Relaxed surfaces of BiScS2 (P21/m)

Miller indices refer to the conventional cell with roughly a = 6.4 Å, b = 3.7 Å, c = 8.6 Å, beta = 104.4°. A slab's termination, or an adsorbate's site, needn't be the most stable one. Unless it was free, the lattice is the bulk crystal's, which may come from another functional.

A (100) slab (6 Bi, 12 S and 6 Sc atoms), relaxed in r2SCAN+rVV10:
24
Lattice="3.6826 0 0 0 8.6736 0 0 0 31.5609" pbc="T T F"
S 2.762 5.617 7.384
Sc 0.921 7.12 8.244
S 2.762 0.186 8.601
Bi 2.762 3.285 8.6
S 0.921 6.573 10.629
Sc 2.762 8.287 11.111
Bi 0.921 3.923 11.319
S 0.921 1.219 11.786
S 2.762 7.462 13.553
Sc 0.921 0.413 14.244
Bi 2.762 4.792 14.347
S 2.762 2.063 14.914
S 0.921 8.224 16.647
Bi 0.921 5.495 17.214
Sc 2.762 1.201 17.317
S 0.921 2.826 18.008
S 2.762 0.395 19.775
Bi 2.762 6.365 20.242
Sc 0.921 2.001 20.45
S 2.762 3.715 20.932
S 0.921 1.428 22.96
Bi 0.921 7.002 22.961
Sc 2.762 3.167 23.316
S 0.921 4.67 24.177

A (101) slab (6 Bi, 12 S and 6 Sc atoms), relaxed in r2SCAN+rVV10:
24
Lattice="3.6826 0 0 0 11.9875 0 0 0 26.5688" pbc="T T F"
S 2.762 9.931 7.38
S 2.762 6.493 7.801
Sc 0.921 8.292 7.941
Bi 0.921 2.94 8.211
S 0.921 0.709 9.563
Sc 2.762 10.814 9.711
Bi 2.762 4.99 9.999
S 0.921 9.121 10.274
S 2.762 2.874 11.926
Sc 0.921 1.135 12.176
Bi 0.921 7.154 12.345
S 2.762 11.336 12.29
Bi 2.762 9.378 14.224
S 0.921 5.196 14.279
Sc 2.762 3.409 14.393
S 0.921 1.67 14.643
S 2.762 7.411 16.295
Bi 0.921 11.542 16.57
Sc 0.921 5.717 16.858
S 2.762 3.835 17.006
Bi 2.762 1.604 18.358
Sc 2.762 8.24 18.628
S 0.921 10.038 18.767
S 0.921 6.601 19.189
